Relaxed structures from a DFT study of P at the coincidence interface of Rh(111) with O-terminated α-quartz SiO2(0001)

They can include metastable forms and reference structures, such as a clean host or a free molecule. Learned potentials proposed many of the starting structures, and made any amorphous part.

A periodic cell (O48PRh92Si20), relaxed in r2SCAN with the first 25 atoms held:
161
Lattice="9.4058 2.3273 0 -6.7184 6.982 0 1.2485 0.1723 25.9086" pbc="T T T"
Si 6.759 2.801 22.11
Si -1.368 5.138 22.058
Si 3.538 5.823 22.062
Si 2.086 1.313 22.208
O 3.373 4.377 22.746
O -1.417 3.805 22.944
O 6.399 4.162 22.872
O -1.533 6.417 23.088
O -4.511 6.906 23.083
O 6.554 1.607 23.213
O 1.36 2.375 23.244
O 3.611 6.901 23.314
Rh -2.983 6.443 24.559
Rh 3.714 4.147 24.734
Rh -0.254 1.803 24.829
Rh 5.121 1.808 24.815
Rh 1.062 4.144 24.845
Rh 6.403 4.155 24.824
Rh -0.327 6.392 24.82
Rh 5.032 6.444 24.834
Rh 1.053 8.769 24.837
Rh 3.719 8.832 24.817
Rh 2.431 1.874 24.937
Rh -1.655 4.065 24.865
Rh 2.333 6.461 24.858
Rh 2.509 0.85 1.029
Rh 3.821 3.186 1.023
Rh 6.519 3.197 1.03
Rh -2.921 5.507 1.04
Rh -0.218 5.503 1.026
Rh 5.143 5.515 1.04
Rh 1.155 7.853 1.036
Rh -0.192 0.838 1.095
Rh -1.561 3.182 1.091
Rh 1.153 3.19 1.102
Rh 2.477 5.501 1.097
Rh -1.546 7.819 1.102
Rh 3.842 7.839 1.052
Rh 2.488 2.37 3.236
Rh 5.177 2.37 3.248
Rh 7.856 2.368 3.228
Rh -4.236 4.712 3.223
Rh 1.14 4.709 3.248
Rh 3.829 4.696 3.233
Rh 6.517 4.693 3.249
Rh -5.576 7.025 3.233
Rh -0.21 7.021 3.236
Rh -0.201 2.375 3.255
Rh -1.554 4.693 3.258
Rh -2.882 7.025 3.255
Rh 2.482 7.025 3.264
Rh 1.145 1.577 5.439
Rh 3.82 1.578 5.436
Rh 6.515 1.583 5.431
Rh -2.898 3.907 5.426
Rh -0.209 3.911 5.434
Rh 2.478 3.904 5.42
Rh 5.167 3.908 5.426
Rh 7.864 3.909 5.43
Rh -4.239 6.233 5.427
Rh -1.552 6.235 5.441
Rh 1.142 6.242 5.428
Rh 3.825 6.237 5.433
Rh 2.486 8.567 5.434
Rh -0.208 0.794 7.633
Rh 2.476 0.791 7.64
Rh -1.537 3.119 7.618
Rh 1.133 3.121 7.624
Rh 3.821 3.114 7.612
Rh 6.516 3.121 7.625
Rh -2.888 5.443 7.621
Rh 2.478 5.443 7.611
Rh -0.203 5.453 7.625
Rh 5.163 5.455 7.603
Rh -1.552 7.759 7.604
Rh 1.129 7.788 7.605
Rh 3.824 7.78 7.638
Rh 5.168 2.296 9.739
Rh 6.538 4.673 9.747
Rh -0.194 2.339 9.836
Rh 7.857 2.35 9.842
Rh -1.541 4.663 9.814
Rh 1.144 4.667 9.759
Rh 3.81 4.653 9.752
Rh -5.568 6.967 9.814
Rh -2.897 6.975 9.804
Rh -0.194 6.993 9.815
Rh 2.464 7.014 9.812
Rh 5.163 6.986 9.788
Rh 2.474 2.317 9.854
Rh 5.238 3.83 11.841
Rh 3.845 1.575 11.907
Rh 2.43 3.84 11.945
Rh -2.863 3.878 11.894
Rh 1.142 6.2 11.933
Rh 1.168 1.47 12.01
Rh 6.528 1.557 11.962
Rh -0.173 3.895 11.984
Rh 7.86 3.936 12.002
Rh -4.212 6.138 12.046
Rh -1.562 6.21 11.967
Rh 3.783 6.2 11.973
Rh 2.489 8.519 12
P 4.508 4.893 13.554
O 1.095 4.975 13.615
O 9.875 2.526 13.67
O 4.508 1.528 13.83
O 8.095 4.419 13.955
O -3.841 5.967 14.23
O 5.685 5.564 14.39
Rh -1.887 6.643 14.431
O 3.723 3.984 14.614
O 0.035 7.205 14.635
Si 9.093 3.458 14.769
Si 1.002 5.952 14.932
Si 4.351 2.528 15.107
Si -3.624 4.671 15.165
O 2.499 6.399 15.407
O 0.871 1.935 15.555
O -2.034 4.853 15.577
O 5.765 2.932 15.693
O 8.336 2.604 15.942
O 3.422 1.78 16.169
O 0.464 5.057 16.195
O 4.87 6.738 16.446
Si 1.91 1.602 16.738
Si 6.935 2.57 16.735
Si 3.351 6.247 16.771
Si -0.969 4.822 16.857
O -4.995 7.087 17.304
O 3.32 4.751 17.382
O -0.1 8.123 17.389
O -1.079 3.374 17.507
O 1.772 2.647 17.949
O 6.825 3.652 17.929
O -1.404 5.964 17.905
O 2.868 7.282 17.898
Si 2.515 3.943 18.544
Si 3.667 8.566 18.47
Si 7.376 4.992 18.607
Si -0.88 7.356 18.566
O 6.158 5.972 18.965
O 4.551 1.16 19.15
O 9.204 2.462 19.109
O 1.351 4.875 19.136
O 4.754 8.105 19.564
O 3.543 3.511 19.709
O 0.176 7.115 19.76
O -1.16 2.383 19.941
Si 5.678 6.933 20.174
Si 4.336 2.251 20.345
Si 9.068 3.399 20.407
Si 1.017 5.879 20.352
O 5.809 2.69 20.81
O 1.159 1.356 20.893
O -2.455 5.297 20.878
O 2.363 6.349 21.078
O 4.899 6.013 21.223
O 0.111 5.131 21.432
O 3.557 1.646 21.623
O 8.29 2.671 21.608

A periodic cell (O48PRh91Si20), relaxed in r2SCAN with the first 25 atoms held:
160
Lattice="9.4058 2.3273 0 -6.7184 6.982 0 1.2485 0.1723 25.9086" pbc="T T T"
Si 6.759 2.801 22.11
Si -1.368 5.138 22.058
Si 3.538 5.823 22.062
Si 2.086 1.313 22.208
O 3.373 4.377 22.746
O -1.417 3.805 22.944
O 6.399 4.162 22.872
O -1.533 6.417 23.088
O -4.511 6.906 23.083
O 6.554 1.607 23.213
O 1.36 2.375 23.244
O 3.611 6.901 23.314
Rh -2.983 6.443 24.559
Rh 3.714 4.147 24.734
Rh -0.254 1.803 24.829
Rh 5.121 1.808 24.815
Rh 1.062 4.144 24.845
Rh 6.403 4.155 24.824
Rh -0.327 6.392 24.82
Rh 5.032 6.444 24.834
Rh 1.053 8.769 24.837
Rh 3.719 8.832 24.817
Rh 2.431 1.874 24.937
Rh -1.655 4.065 24.865
Rh 2.333 6.461 24.858
Rh 2.515 0.871 1.043
Rh 3.831 3.204 1.039
Rh 6.526 3.215 1.038
Rh -0.213 5.521 1.03
Rh 5.147 5.528 1.047
Rh 1.159 7.869 1.047
Rh -0.185 0.856 1.106
Rh -1.555 3.203 1.104
Rh 1.164 3.211 1.112
Rh -2.915 5.525 1.053
Rh 2.483 5.522 1.111
Rh -1.54 7.841 1.12
Rh 3.85 7.86 1.058
Rh 7.87 2.405 3.243
Rh -4.226 4.751 3.236
Rh -0.19 2.411 3.267
Rh 2.5 2.409 3.256
Rh 5.189 2.407 3.278
Rh -1.546 4.731 3.275
Rh 1.151 4.745 3.269
Rh 3.84 4.733 3.258
Rh 6.529 4.731 3.265
Rh -5.562 7.065 3.257
Rh -2.867 7.065 3.289
Rh -0.193 7.058 3.254
Rh 2.496 7.062 3.287
Rh 1.163 1.648 5.463
Rh 3.841 1.638 5.482
Rh 6.533 1.639 5.458
Rh -2.88 3.962 5.454
Rh -0.188 3.97 5.454
Rh 2.501 3.977 5.466
Rh 5.192 3.961 5.469
Rh 7.88 3.964 5.456
Rh -4.215 6.292 5.458
Rh -1.525 6.288 5.463
Rh 1.167 6.299 5.46
Rh 3.848 6.288 5.455
Rh 2.509 8.621 5.464
Rh -0.177 0.866 7.647
Rh -0.162 5.531 7.638
Rh 5.194 5.533 7.636
Rh 1.18 7.856 7.65
Rh 2.505 0.863 7.659
Rh -1.512 3.19 7.658
Rh 1.153 3.2 7.66
Rh 3.833 3.198 7.658
Rh 6.541 3.198 7.655
Rh -2.856 5.513 7.66
Rh 2.507 5.523 7.701
Rh -1.512 7.847 7.664
Rh 3.857 7.852 7.662
Rh 5.176 2.437 9.793
Rh 3.82 4.74 9.849
Rh -5.561 7.031 9.843
Rh -2.853 7.061 9.815
Rh -0.142 7.075 9.82
Rh 5.204 7.069 9.816
Rh -0.186 2.389 9.859
Rh 2.498 2.409 9.873
Rh 7.879 2.397 9.863
Rh -1.487 4.703 9.853
Rh 1.202 4.748 9.899
Rh 6.519 4.72 9.85
Rh 2.527 7.073 9.908
Rh 3.821 1.609 11.922
Rh 6.462 1.749 11.948
Rh -1.463 6.264 11.903
Rh 1.074 1.462 11.969
Rh -2.802 3.965 11.95
Rh -0.133 3.982 12.014
Rh 5.17 3.993 11.956
Rh 7.875 3.952 11.998
Rh -4.154 6.289 12.103
Rh 3.892 6.387 12.075
Rh 1.265 6.72 12.137
Rh 2.485 4.036 12.199
P 2.907 8.488 12.555
O 5.486 5.987 13.639
O 5.08 1.423 13.714
O 3.929 3.706 13.732
O 1.115 4.154 13.754
O 7.963 3.978 13.978
O 2.768 8.737 14.136
O 0.421 6.697 14.204
O -3.671 6.219 14.283
Rh -1.623 6.537 14.343
Si 4.437 2.563 14.748
Si -3.582 4.676 14.84
Si 1.168 5.396 14.827
Si 8.91 3.113 14.917
O -1.971 4.696 15.327
O 2.65 5.856 15.276
O 0.78 1.628 15.437
O 3.358 1.8 15.674
O 5.602 3.144 15.692
O 5.021 6.518 16.142
O 8.125 2.519 16.191
O 0.445 4.884 16.196
Si 1.991 1.518 16.495
Si 3.532 6.077 16.609
Si -1.049 4.624 16.716
Si 6.637 2.568 16.792
O -4.801 7.054 17.225
O -0.541 8.062 17.197
O -1.248 3.161 17.328
O 3.52 4.705 17.452
O 3.025 7.275 17.565
O 1.887 2.628 17.655
O -1.478 5.753 17.794
O 6.612 3.514 18.092
Si 3.758 8.513 18.313
Si 2.612 3.819 18.459
Si -0.97 7.153 18.461
Si 7.317 4.876 18.578
O 9.291 2.367 19.023
O 6.186 5.924 18.983
O 1.438 4.676 19.142
O -2.171 7.854 19.28
O 0.294 6.963 19.447
O 4.761 8.017 19.47
O 3.584 3.276 19.612
O -1.089 2.299 19.82
Si 5.684 6.897 20.162
Si 9.107 3.305 20.328
Si 1.057 5.784 20.251
Si 4.368 2.086 20.352
O 5.816 2.594 20.816
O 1.177 1.296 20.877
O -2.484 5.284 20.899
O 2.362 6.298 21.038
O 4.895 5.996 21.22
O 0.073 5.17 21.35
O 8.277 2.652 21.544
O 3.571 1.624 21.674

A periodic cell (O48PRh92Si20), relaxed in r2SCAN with the first 25 atoms held:
161
Lattice="9.4058 2.3273 0 -6.7184 6.982 0 1.2485 0.1723 25.9086" pbc="T T T"
Si 6.759 2.801 22.11
Si -1.368 5.138 22.058
Si 3.538 5.823 22.062
Si 2.086 1.313 22.208
O 3.373 4.377 22.746
O -1.417 3.805 22.944
O 6.399 4.162 22.872
O -1.533 6.417 23.088
O -4.511 6.906 23.083
O 6.554 1.607 23.213
O 1.36 2.375 23.244
O 3.611 6.901 23.314
Rh -2.983 6.443 24.559
Rh 3.714 4.147 24.734
Rh -0.254 1.803 24.829
Rh 5.121 1.808 24.815
Rh 1.062 4.144 24.845
Rh 6.403 4.155 24.824
Rh -0.327 6.392 24.82
Rh 5.032 6.444 24.834
Rh 1.053 8.769 24.837
Rh 3.719 8.832 24.817
Rh 2.431 1.874 24.937
Rh -1.655 4.065 24.865
Rh 2.333 6.461 24.858
Rh 2.515 0.864 1.037
Rh 3.83 3.195 1.028
Rh 6.524 3.207 1.031
Rh -2.916 5.519 1.044
Rh -0.211 5.514 1.024
Rh 5.147 5.522 1.041
Rh 1.16 7.861 1.039
Rh -0.188 0.848 1.094
Rh -1.555 3.196 1.094
Rh 1.165 3.203 1.104
Rh 2.486 5.513 1.105
Rh -1.539 7.832 1.109
Rh 3.851 7.853 1.051
Rh 2.501 2.394 3.242
Rh 7.871 2.388 3.228
Rh -4.226 4.734 3.222
Rh 3.842 4.72 3.247
Rh 6.535 4.715 3.249
Rh -5.564 7.049 3.242
Rh -0.194 7.043 3.24
Rh -0.188 2.396 3.25
Rh 5.19 2.392 3.262
Rh -1.544 4.715 3.257
Rh 1.151 4.731 3.256
Rh -2.87 7.046 3.27
Rh 2.496 7.044 3.271
Rh 1.163 1.615 5.441
Rh 3.847 1.615 5.448
Rh 6.534 1.617 5.441
Rh -2.879 3.936 5.431
Rh -0.184 3.946 5.431
Rh 2.504 3.941 5.438
Rh 5.188 3.939 5.437
Rh 7.881 3.937 5.433
Rh -4.218 6.271 5.444
Rh -1.526 6.269 5.436
Rh 1.168 6.279 5.443
Rh 3.844 6.272 5.445
Rh 2.504 8.6 5.443
Rh -0.176 0.834 7.634
Rh 2.491 0.839 7.64
Rh -1.511 3.158 7.616
Rh 1.159 3.174 7.631
Rh 3.849 3.167 7.635
Rh 6.552 3.163 7.635
Rh -2.882 5.497 7.602
Rh -0.165 5.5 7.606
Rh 5.208 5.504 7.6
Rh -1.518 7.816 7.641
Rh 1.177 7.822 7.64
Rh 3.839 7.811 7.637
Rh 2.507 5.492 7.662
Rh -1.552 4.701 9.745
Rh -0.181 2.36 9.792
Rh 2.519 2.377 9.817
Rh 5.213 2.395 9.771
Rh 3.873 4.731 9.77
Rh 6.556 4.686 9.822
Rh -2.878 7.027 9.777
Rh -0.165 7.022 9.792
Rh 5.193 7.049 9.796
Rh 7.9 2.355 9.871
Rh 1.2 4.706 9.853
Rh -5.549 7.016 9.868
Rh 2.512 7.02 9.92
Rh 3.9 1.565 11.883
Rh -2.84 3.925 11.914
Rh 5.223 3.942 11.918
Rh -0.252 3.962 11.915
Rh -1.529 6.215 11.866
Rh 1.216 1.565 12.027
Rh 6.531 1.627 11.959
Rh 7.883 3.918 12.034
Rh 3.895 6.298 11.997
Rh 2.542 8.591 12.037
Rh 2.614 3.967 12.075
Rh -4.174 6.281 12.08
Rh 1.125 6.296 12.072
P 1.044 3.224 13.444
O 5.082 1.415 13.705
O 3.945 3.742 13.721
O 5.549 5.972 13.659
O 7.931 3.901 14.015
O 2.732 8.641 13.993
O 0.439 6.447 14.12
O -3.666 6.21 14.277
Rh -1.628 6.514 14.325
Si 4.399 2.559 14.725
O 1.238 3.894 14.844
Si -3.55 4.673 14.848
Si 8.863 2.886 14.86
Si 1.173 5.528 15.21
O -1.932 4.73 15.379
O 2.658 6.035 15.444
O 0.656 1.411 15.581
O 3.254 1.801 15.576
O 5.52 3.13 15.72
O 7.999 2.268 16.093
O 5.096 6.514 16.18
Si 1.963 1.486 16.512
O 0.317 5.389 16.569
Si 3.63 6.119 16.728
Si 6.58 2.527 16.783
Si -1.151 4.779 16.86
O -4.676 7.072 17.334
O -0.717 8.095 17.288
O -1.202 3.28 17.404
O 3.547 4.711 17.497
O 1.889 2.663 17.62
O 3.144 7.288 17.709
O -1.76 5.814 17.934
O 6.693 3.543 18.023
Si 3.836 8.568 18.407
Si 2.598 3.828 18.475
Si 7.324 4.907 18.581
Si -1.098 7.174 18.553
O 9.324 2.431 19.022
O 6.134 5.903 18.985
O 1.418 4.683 19.15
O -2.26 7.873 19.408
O 0.219 6.941 19.465
O 4.783 8.073 19.604
O 3.543 3.306 19.659
O -1.117 2.324 19.851
Si 5.69 6.886 20.186
Si 9.105 3.34 20.34
Si 1.043 5.791 20.26
Si 4.339 2.142 20.42
O 5.813 2.633 20.813
O 1.183 1.331 20.877
O -2.447 5.254 20.879
O 2.369 6.303 21.023
O 4.911 5.982 21.247
O 0.094 5.175 21.389
O 8.28 2.654 21.542
O 3.578 1.684 21.758

A periodic cell (O48PRh92Si20), relaxed in r2SCAN with the first 25 atoms held:
161
Lattice="9.4058 2.3273 0 -6.7184 6.982 0 1.2485 0.1723 25.9086" pbc="T T T"
Si 6.759 2.801 22.11
Si -1.368 5.138 22.058
Si 3.538 5.823 22.062
Si 2.086 1.313 22.208
O 3.373 4.377 22.746
O -1.417 3.805 22.944
O 6.399 4.162 22.872
O -1.533 6.417 23.088
O -4.511 6.906 23.083
O 6.554 1.607 23.213
O 1.36 2.375 23.244
O 3.611 6.901 23.314
Rh -2.983 6.443 24.559
Rh 3.714 4.147 24.734
Rh -0.254 1.803 24.829
Rh 5.121 1.808 24.815
Rh 1.062 4.144 24.845
Rh 6.403 4.155 24.824
Rh -0.327 6.392 24.82
Rh 5.032 6.444 24.834
Rh 1.053 8.769 24.837
Rh 3.719 8.832 24.817
Rh 2.431 1.874 24.937
Rh -1.655 4.065 24.865
Rh 2.333 6.461 24.858
Rh 2.513 0.863 1.035
Rh 3.828 3.195 1.025
Rh 6.524 3.206 1.031
Rh -2.917 5.518 1.045
Rh -0.215 5.513 1.026
Rh 5.145 5.523 1.039
Rh 1.158 7.86 1.042
Rh 3.85 7.853 1.05
Rh -0.189 0.847 1.097
Rh -1.559 3.193 1.095
Rh 1.159 3.201 1.101
Rh 2.48 5.513 1.101
Rh -1.541 7.831 1.107
Rh 2.498 2.395 3.236
Rh 7.868 2.388 3.231
Rh -4.23 4.732 3.224
Rh 3.837 4.719 3.231
Rh -5.566 7.048 3.24
Rh -0.197 7.04 3.247
Rh -0.194 2.396 3.25
Rh 5.187 2.393 3.253
Rh -1.551 4.713 3.265
Rh 1.145 4.729 3.254
Rh 6.524 4.715 3.254
Rh -2.87 7.047 3.27
Rh 2.493 7.043 3.268
Rh 1.159 1.617 5.434
Rh 3.839 1.613 5.444
Rh 6.525 1.619 5.433
Rh -2.887 3.937 5.44
Rh -0.192 3.944 5.432
Rh 2.497 3.934 5.429
Rh 5.181 3.942 5.434
Rh 7.873 3.938 5.431
Rh -4.225 6.27 5.439
Rh -1.535 6.27 5.445
Rh 3.839 6.265 5.436
Rh 2.5 8.597 5.436
Rh 1.163 6.27 5.452
Rh -0.185 0.84 7.617
Rh 2.49 0.838 7.638
Rh -1.523 3.154 7.628
Rh 1.16 3.175 7.627
Rh 3.837 3.172 7.63
Rh 6.529 3.161 7.633
Rh -2.879 5.476 7.63
Rh -0.176 5.491 7.614
Rh 2.503 5.479 7.649
Rh 5.186 5.49 7.624
Rh -1.538 7.81 7.622
Rh 1.171 7.811 7.616
Rh 3.834 7.819 7.626
Rh -0.17 2.391 9.786
Rh 5.175 2.388 9.767
Rh 7.856 2.357 9.769
Rh -1.465 4.692 9.768
Rh 6.53 4.668 9.842
Rh -5.547 7.023 9.81
Rh -2.885 7.015 9.774
Rh -0.189 7.041 9.761
Rh 5.179 7.02 9.786
Rh 2.499 2.374 9.866
Rh 1.209 4.713 9.872
Rh 3.838 4.693 9.851
Rh 2.492 7.047 9.869
Rh 3.844 1.567 11.898
Rh 6.506 1.624 11.909
Rh 7.916 3.907 11.941
Rh -2.801 4.013 11.87
Rh -1.536 6.25 11.869
Rh 3.835 6.302 11.94
Rh 1.196 1.581 11.951
Rh -0.135 3.994 12.001
Rh 1.104 6.376 12.033
Rh 2.513 8.549 11.954
Rh 5.19 3.965 12.124
Rh -4.2 6.223 12.059
Rh 2.466 3.989 12.189
O 9.274 3.016 13.5
P 6.646 4.971 13.552
O 4.942 1.366 13.694
O 3.844 3.672 13.804
O 1.128 4.159 13.833
O 0.345 6.676 14.146
O -3.782 6.12 14.307
Rh -1.701 6.502 14.335
O 5.561 5.691 14.482
O 7.684 4.695 14.738
Si 4.341 2.485 14.772
Si 1.156 5.447 14.841
Si 8.837 3.538 14.964
Si -3.642 4.798 15.222
O 2.615 6.015 15.309
O 3.27 1.76 15.737
O 0.68 1.878 15.685
O 5.563 3.004 15.681
O -2.049 4.9 15.668
O 8.124 2.444 15.914
O 0.461 5.004 16.255
O 4.845 6.853 16.489
Si 1.939 1.577 16.64
Si 6.71 2.529 16.716
Si 3.376 6.198 16.725
Si -0.972 4.748 16.916
O -4.941 7.084 17.269
O -0.377 8.05 17.263
O -1.1 3.27 17.497
O 3.456 4.77 17.463
O 2.772 7.317 17.721
O 1.952 2.635 17.841
O 6.751 3.569 17.942
O -1.39 5.827 18.033
Si 3.657 8.523 18.375
Si 2.597 3.922 18.545
Si 7.349 4.906 18.608
Si -0.923 7.282 18.575
O 6.163 5.91 18.973
O 9.232 2.429 19.074
O 1.391 4.812 19.127
O 4.531 1.069 19.219
O 4.718 8.001 19.468
O 3.571 3.466 19.736
O 0.264 7.122 19.651
O 8.239 4.635 19.926
Si 5.674 6.898 20.157
Si 1.038 5.863 20.306
Si 4.348 2.207 20.376
Si 9.084 3.337 20.393
O 5.827 2.655 20.803
O 1.173 1.321 20.881
O -2.484 5.287 20.887
O 2.367 6.333 21.062
O 4.896 5.997 21.221
O 0.082 5.157 21.37
O 8.293 2.637 21.601
O 3.569 1.643 21.664

A periodic cell (O48PRh91Si20), relaxed in r2SCAN with the first 25 atoms held:
160
Lattice="9.4058 2.3273 0 -6.7184 6.982 0 1.2485 0.1723 25.9086" pbc="T T T"
Si 6.759 2.801 22.11
Si -1.368 5.138 22.058
Si 3.538 5.823 22.062
Si 2.086 1.313 22.208
O 3.373 4.377 22.746
O -1.417 3.805 22.944
O 6.399 4.162 22.872
O -1.533 6.417 23.088
O -4.511 6.906 23.083
O 6.554 1.607 23.213
O 1.36 2.375 23.244
O 3.611 6.901 23.314
Rh -2.983 6.443 24.559
Rh 3.714 4.147 24.734
Rh -0.254 1.803 24.829
Rh 5.121 1.808 24.815
Rh 1.062 4.144 24.845
Rh 6.403 4.155 24.824
Rh -0.327 6.392 24.82
Rh 5.032 6.444 24.834
Rh 1.053 8.769 24.837
Rh 3.719 8.832 24.817
Rh 2.431 1.874 24.937
Rh -1.655 4.065 24.865
Rh 2.333 6.461 24.858
Rh 2.512 0.866 1.044
Rh 3.828 3.198 1.036
Rh 6.523 3.209 1.039
Rh -0.213 5.515 1.032
Rh 5.147 5.526 1.047
Rh 1.157 7.862 1.046
Rh -0.188 0.848 1.105
Rh -1.557 3.197 1.106
Rh 1.162 3.203 1.112
Rh -2.915 5.52 1.055
Rh 2.483 5.516 1.116
Rh -1.542 7.833 1.117
Rh 3.849 7.853 1.063
Rh 7.87 2.394 3.243
Rh -4.229 4.736 3.244
Rh -0.191 2.402 3.269
Rh 2.499 2.4 3.259
Rh 5.191 2.395 3.272
Rh -1.547 4.717 3.279
Rh 1.148 4.734 3.272
Rh 3.837 4.722 3.256
Rh 6.527 4.718 3.268
Rh -0.197 7.045 3.256
Rh 2.491 7.047 3.293
Rh -5.564 7.053 3.258
Rh -2.87 7.051 3.287
Rh 1.163 1.623 5.46
Rh 3.842 1.622 5.47
Rh 6.528 1.625 5.453
Rh -2.884 3.946 5.457
Rh 2.492 3.942 5.473
Rh 5.18 3.947 5.452
Rh 7.879 3.947 5.459
Rh -0.191 3.957 5.463
Rh -4.22 6.278 5.466
Rh -1.533 6.276 5.467
Rh 1.163 6.287 5.475
Rh 3.845 6.27 5.474
Rh 2.507 8.602 5.461
Rh -0.182 0.849 7.646
Rh -0.177 5.5 7.643
Rh 5.187 5.506 7.633
Rh 2.495 0.85 7.673
Rh -1.518 3.16 7.659
Rh 1.154 3.178 7.674
Rh 3.843 3.177 7.668
Rh 6.542 3.17 7.657
Rh -2.864 5.486 7.664
Rh 2.493 5.489 7.686
Rh -1.525 7.827 7.667
Rh 1.165 7.827 7.652
Rh 3.836 7.826 7.674
Rh 5.206 2.409 9.802
Rh 7.886 2.387 9.842
Rh 3.805 4.724 9.847
Rh 6.536 4.697 9.828
Rh -5.544 7.029 9.841
Rh -2.867 7.032 9.813
Rh -0.175 7.05 9.82
Rh 5.188 7.038 9.817
Rh -0.187 2.358 9.868
Rh 2.494 2.384 9.919
Rh -1.502 4.661 9.859
Rh 1.185 4.724 9.911
Rh 2.504 7.033 9.935
Rh 3.905 1.587 11.922
Rh -1.532 6.223 11.906
Rh 1.181 1.52 12.025
Rh 6.643 1.865 12.034
Rh -2.803 3.904 11.976
Rh -0.174 3.895 12.021
Rh 5.13 3.975 11.975
Rh 3.875 6.334 12.028
Rh 2.547 8.593 11.997
Rh -4.148 6.287 12.065
Rh 1.096 6.417 12.063
Rh 2.44 3.996 12.207
P 7.443 4.108 12.439
O 5.037 1.444 13.734
O 9.767 2.545 13.723
O 3.908 3.755 13.748
O 5.409 6.061 13.659
O 1.104 4.09 13.812
O 7.787 4.219 14.028
O 0.39 6.638 14.124
O -3.701 6.273 14.285
Rh -1.661 6.554 14.342
Si 4.353 2.576 14.751
Si 8.912 3.315 14.844
Si 1.148 5.378 14.824
Si -3.632 4.739 14.853
O -2.013 4.728 15.34
O 2.616 5.897 15.266
O 3.193 1.863 15.616
O 0.558 1.879 15.673
O 5.515 3.11 15.727
O 8.064 2.42 15.887
O 0.412 4.947 16.213
O 4.982 6.571 16.16
Si 1.891 1.596 16.542
Si 3.496 6.096 16.605
Si 6.665 2.52 16.697
Si -1.084 4.678 16.727
O -4.896 7.081 17.164
O -0.472 8.023 17.168
O -1.257 3.22 17.341
O 3.498 4.714 17.432
O 2.976 7.277 17.572
O 1.929 2.614 17.78
O -1.524 5.793 17.814
O 6.753 3.468 17.992
Si 3.748 8.509 18.292
Si 2.623 3.867 18.501
Si -0.978 7.191 18.46
Si 7.339 4.855 18.559
O 9.296 2.342 19.042
O 6.158 5.834 18.996
O 1.434 4.736 19.138
O -2.183 7.953 19.22
O 4.813 8.002 19.389
O 0.248 6.992 19.491
O 3.606 3.382 19.673
O -1.074 2.286 19.807
Si 5.695 6.878 20.136
Si 9.112 3.295 20.333
Si 1.045 5.817 20.269
Si 4.364 2.135 20.351
O 5.827 2.604 20.809
O 1.181 1.288 20.876
O -2.463 5.263 20.868
O 2.358 6.319 21.049
O 4.888 6.026 21.219
O 0.083 5.172 21.369
O 8.28 2.653 21.552
O 3.569 1.627 21.657
